Relaxed crystal structures

Ca2AsN (I4/mmm), relaxed in r2SCAN:
{"group": "I4/mmm", "cell": {"a": 4.644, "c": 16.001}, "sites": [["Ca", "4c", 0, 0.5, 0], ["Ca", "4e", 0, 0, 0.1799], ["As", "4e", 0, 0, 0.3652], ["N", "4e", 0, 0, 0.0402]]}
